Relaxed surfaces of Rb2Mg7Mo12O32 (P-3m1)

Miller indices refer to the conventional cell with roughly a = 5.8 Å, c = 22.1 Å. A slab's termination, or an adsorbate's site, needn't be the most stable one. Unless it was free, the lattice is the bulk crystal's, which may come from another functional.

A (10-10) slab (21 Mg, 36 Mo, 96 O and 6 Rb atoms), relaxed in r2SCAN with the first 85 atoms held:
159
Lattice="5.7856 0 0 0 22.1177 0 0 0 32.6016" pbc="T T F"
O 1.319 3.582 12.199
O 4.466 3.582 12.199
Mo 2.893 14.514 12.75
O 2.893 1.253 12.946
O 2.893 8.779 12.902
O 0 1.442 12.96
Mg 0 5.002 12.96
O 0 8.579 12.96
Rb 0 11.275 12.96
Mg 0 16.321 12.96
O 0 18.28 12.96
O 2.893 18.535 13.107
O 1.324 6.42 13.725
O 4.461 6.42 13.725
Mo 1.276 19.736 13.697
Mo 4.51 19.736 13.697
Mo 1.617 2.382 13.894
Mo 4.169 2.382 13.894
O 1.568 15.698 13.866
O 4.217 15.698 13.866
O 0 3.582 14.484
O 2.893 3.838 14.631
Mg 2.893 5.797 14.631
Rb 2.893 10.843 14.631
O 2.893 13.538 14.631
Mg 2.893 17.115 14.631
O 2.893 20.675 14.631
O 0 20.865 14.645
O 0 13.339 14.689
Mo 0 7.604 14.841
O 1.574 18.535 15.392
O 4.212 18.535 15.392
O 1.434 1.253 15.473
O 4.352 1.253 15.473
O 1.396 8.779 15.495
O 4.39 8.779 15.495
Mo 1.264 14.514 15.571
Mo 4.522 14.514 15.571
Mo 2.893 2.382 16.104
O 2.893 15.698 16.16
Mg 0 0 16.301
Mg 0 4.187 16.301
O 0 6.137 16.301
O 0 15.981 16.301
Mg 0 17.931 16.301
O 2.893 6.42 16.442
Mo 2.893 19.736 16.498
Mo 1.264 7.604 17.031
Mo 4.522 7.604 17.031
O 1.396 13.339 17.107
O 4.39 13.339 17.107
O 1.434 20.865 17.129
O 4.352 20.865 17.129
O 1.574 3.582 17.209
O 4.212 3.582 17.209
Mo 0 14.514 17.76
O 0 8.779 17.913
O 0 1.253 17.956
O 2.893 1.442 17.971
Mg 2.893 5.002 17.971
O 2.893 8.579 17.971
Rb 2.893 11.275 17.971
Mg 2.893 16.321 17.971
O 2.893 18.28 17.971
O 0 18.535 18.118
O 1.568 6.42 18.736
O 4.217 6.42 18.736
Mo 1.617 19.736 18.708
Mo 4.169 19.736 18.708
Mo 1.276 2.382 18.904
Mo 4.51 2.382 18.904
O 1.324 15.698 18.877
O 4.461 15.698 18.877
O 2.893 3.582 19.494
O 0 3.838 19.641
Mg 0 5.797 19.641
Rb 0 10.843 19.641
O 0 13.538 19.641
Mg 0 17.115 19.641
O 0 20.675 19.641
O 2.893 13.339 19.7
O 2.893 20.865 19.656
Mo 2.893 7.604 19.852
O 1.319 18.535 20.403
O 4.466 18.535 20.403
O 2.893 18.408 7.741
Mg 2.893 16.507 8.039
O 0 18.603 8.096
O 1.446 15.756 8.942
O 4.339 15.756 8.942
Mo 1.658 19.568 8.865
Mo 4.127 19.568 8.865
Rb 0 10.972 9.163
Mg 0 16.968 9.478
O 2.893 20.96 9.536
O 2.893 13.266 9.614
O 0 20.632 9.642
O 0 13.475 9.798
Mo 2.893 7.645 9.962
O 1.438 8.721 10.346
O 4.347 8.721 10.346
O 1.462 1.483 10.428
O 4.323 1.483 10.428
Mo 1.613 14.505 10.429
Mo 4.172 14.505 10.429
O 1.313 18.5 10.451
O 4.473 18.5 10.451
O 0 15.702 11.143
Mg 2.893 0.093 11.171
Mo 0 2.108 11.161
O 2.893 6.07 11.214
Mg 2.893 4.101 11.272
O 2.893 15.936 11.315
Mg 2.893 17.833 11.329
O 0 6.474 11.462
Mo 0 19.751 11.51
Mo 1.589 7.57 12.043
Mo 4.197 7.57 12.043
O 1.464 20.884 12.114
O 4.322 20.884 12.114
O 1.477 13.434 12.156
O 4.309 13.434 12.156
O 1.477 8.684 20.446
O 4.309 8.684 20.446
O 1.464 1.234 20.488
O 4.322 1.234 20.488
Mo 1.589 14.547 20.559
Mo 4.197 14.547 20.559
Mo 0 2.367 21.091
O 0 15.644 21.14
Mg 2.893 4.284 21.272
O 2.893 6.182 21.286
Mg 2.893 18.016 21.33
O 2.893 16.048 21.387
Mo 0 20.01 21.441
Mg 2.893 22.025 21.43
O 0 6.415 21.459
O 1.313 3.617 22.151
O 4.473 3.617 22.151
Mo 1.613 7.613 22.172
Mo 4.172 7.613 22.172
O 1.462 20.635 22.173
O 4.323 20.635 22.173
O 1.438 13.397 22.255
O 4.347 13.397 22.255
Mo 2.893 14.473 22.64
O 0 8.643 22.804
O 0 1.486 22.96
O 2.893 8.852 22.988
O 2.893 1.157 23.066
Mg 0 5.149 23.123
Rb 0 11.145 23.439
Mo 1.658 2.549 23.737
Mo 4.127 2.549 23.737
O 1.446 6.362 23.66
O 4.339 6.362 23.66
O 0 3.515 24.505
Mg 2.893 5.61 24.562
O 2.893 3.71 24.861

A (10-13) slab (21 Mg, 36 Mo, 96 O and 6 Rb atoms), relaxed in r2SCAN with the first 61 atoms held:
159
Lattice="5.7856 0 0 2.8928 26.742 0 0 0 28.4347" pbc="T T F"
O 5.786 20.855 12.025
O 2.893 6.157 12.133
O 5.786 11.938 12.094
O 2.893 21.004 12.144
O 5.786 24.031 12.147
O 5.786 6.355 12.197
O 2.893 12.136 12.158
Mg 5.786 15.376 12.34
O 2.893 24.18 12.265
Mg 2.893 0.647 12.427
O 1.568 14.352 12.739
O 4.217 14.352 12.739
O 4.212 26.378 12.838
O 7.359 26.378 12.838
Mo 5.786 19.029 13.041
Mo 2.893 4.293 13.14
O 5.786 16.996 13.441
O 2.893 2.259 13.523
Mo 4.522 12.414 13.484
Mo 7.05 12.414 13.484
Rb 2.893 8.386 13.648
Mo 4.51 24.432 13.565
Mo 7.062 24.432 13.565
O 2.893 17.125 13.706
O 5.786 2.414 13.798
O 1.396 10.579 14.094
O 4.39 10.579 14.094
Mg 2.893 15.095 14.168
O 4.327 19.608 14.198
O 7.245 19.608 14.198
Mg 2.893 21.109 14.217
O 4.327 22.611 14.237
O 7.245 22.611 14.237
Mg 5.786 0.382 14.266
O 1.497 4.897 14.341
O 4.289 4.897 14.341
O 2.893 13.062 14.636
O 2.893 25.094 14.728
Rb 5.786 7.09 14.787
O 5.786 13.217 14.912
Mo 4.51 17.787 14.869
Mo 7.062 17.787 14.869
Mo 1.629 3.063 14.951
Mo 4.157 3.063 14.951
O 5.786 25.222 14.993
Mo 5.786 11.183 15.294
Mo 5.786 23.19 15.393
O 4.212 15.841 15.596
O 7.359 15.841 15.596
O 1.324 1.125 15.696
O 4.461 1.125 15.696
Mg 5.786 14.83 16.008
Mg 2.893 0.1 16.094
O 2.893 9.122 16.238
O 2.893 18.039 16.169
O 5.786 3.341 16.277
O 2.893 3.538 16.341
O 5.786 9.32 16.302
O 5.786 18.188 16.288
O 2.893 21.215 16.291
O 5.786 21.363 16.409
O 5.786 8.663 7.853
O 5.786 0.235 8.002
O 2.893 14.854 7.989
O 2.893 0.139 8.35
Mg 2.893 18.204 8.34
Mg 5.786 3.644 8.569
Rb 5.786 11.545 8.681
O 4.393 17.152 8.678
O 7.178 17.152 8.678
O 1.454 2.505 8.883
O 4.332 2.505 8.883
O 2.893 19.947 9.145
Mo 2.893 21.948 9.111
O 5.786 5.474 9.153
Mo 5.786 7.533 9.239
Mo 1.313 0.649 9.36
Mo 4.472 0.649 9.36
Mo 1.681 15.354 9.384
Mo 4.105 15.354 9.384
O 5.786 20.007 9.596
O 2.893 5.387 9.684
O 1.501 13.448 9.934
O 4.285 13.448 9.934
Mg 5.786 17.941 9.893
O 4.458 22.506 9.959
O 7.113 22.506 9.959
Mg 2.893 3.283 10.062
O 4.332 25.443 10.098
O 7.239 25.443 10.098
Mg 5.786 24.063 10.207
O 1.393 7.928 10.419
O 4.392 7.928 10.419
Rb 2.893 10.166 10.433
O 5.786 15.888 10.498
O 2.893 1.172 10.612
Mo 4.215 20.605 10.717
Mo 7.356 20.605 10.717
Mo 1.302 5.956 10.793
Mo 4.484 5.956 10.793
O 5.786 1.294 10.89
O 2.893 16.051 10.856
Mo 2.893 13.977 11.165
Mo 2.893 26.008 11.215
O 4.459 18.685 11.422
O 7.112 18.685 11.422
O 1.561 3.985 11.534
O 4.224 3.985 11.534
Mg 5.786 2.954 11.946
Mg 2.893 17.697 11.89
Mg 2.893 12.522 16.489
Mg 2.893 24.522 16.544
O 1.332 11.492 16.901
O 4.454 11.492 16.901
O 4.459 23.534 17.013
O 7.112 23.534 17.013
Mo 2.893 16.211 17.219
Mo 5.786 1.499 17.27
O 2.893 14.183 17.545
Mo 1.591 9.521 17.641
Mo 4.195 9.521 17.641
O 2.893 26.167 17.578
Mo 4.215 21.614 17.718
Mo 7.356 21.614 17.718
O 5.786 14.305 17.823
O 5.786 26.331 17.936
Rb 5.786 5.311 18.002
O 1.5 7.549 18.016
O 4.286 7.549 18.016
Mg 5.786 18.156 18.227
O 4.332 16.776 18.336
O 7.239 16.776 18.336
Mg 5.786 12.194 18.372
O 1.392 2.029 18.501
O 4.393 2.029 18.501
O 4.458 19.712 18.475
O 7.113 19.712 18.475
Mg 5.786 24.278 18.542
O 5.786 10.089 18.75
O 5.786 22.212 18.838
Mo 1.212 0.123 19.051
Mo 4.574 0.123 19.051
Mo 4.206 14.828 19.075
Mo 7.365 14.828 19.075
Mo 2.893 7.944 19.196
O 2.893 10.002 19.282
Mo 2.893 20.271 19.324
O 2.893 22.272 19.29
O 1.439 12.972 19.552
O 4.347 12.972 19.552
Rb 2.893 3.931 19.754
O 4.393 25.067 19.757
O 7.178 25.067 19.757
Mg 2.893 11.833 19.865
O 5.786 15.338 20.085
Mg 2.893 24.015 20.095
O 5.786 0.623 20.446
O 2.893 15.241 20.433
O 2.893 6.814 20.582
